Relaxed surfaces of ScTa3C4 (Pm-3m)

Miller indices refer to the conventional cell with roughly a = 4.5 Å. A slab's termination, or an adsorbate's site, needn't be the most stable one. Unless it was free, the lattice is the bulk crystal's, which may come from another functional.

A (100) slab (12 C, 3 Sc and 9 Ta atoms), relaxed in r2SCAN with the first 8 atoms held:
24
Lattice="4.4828 0 0 0 4.4828 0 0 0 26.1071" pbc="T T F"
Sc 0 0 11.933
C 2.241 0 11.933
C 0 2.241 11.933
Ta 2.241 2.241 11.933
C 0 0 14.174
Ta 2.241 0 14.174
Ta 0 2.241 14.174
C 2.241 2.241 14.174
Sc 0 0 7.368
C 2.241 0 7.461
C 0 2.241 7.461
Ta 2.241 2.241 7.618
C 0 0 9.673
Ta 2.241 0 9.694
Ta 0 2.241 9.694
C 2.241 2.241 9.694
Sc 0 0 16.384
C 2.241 0 16.447
C 0 2.241 16.447
Ta 2.241 2.241 16.398
Ta 2.241 0 18.519
Ta 0 2.241 18.519
C 0 0 18.722
C 2.241 2.241 18.688
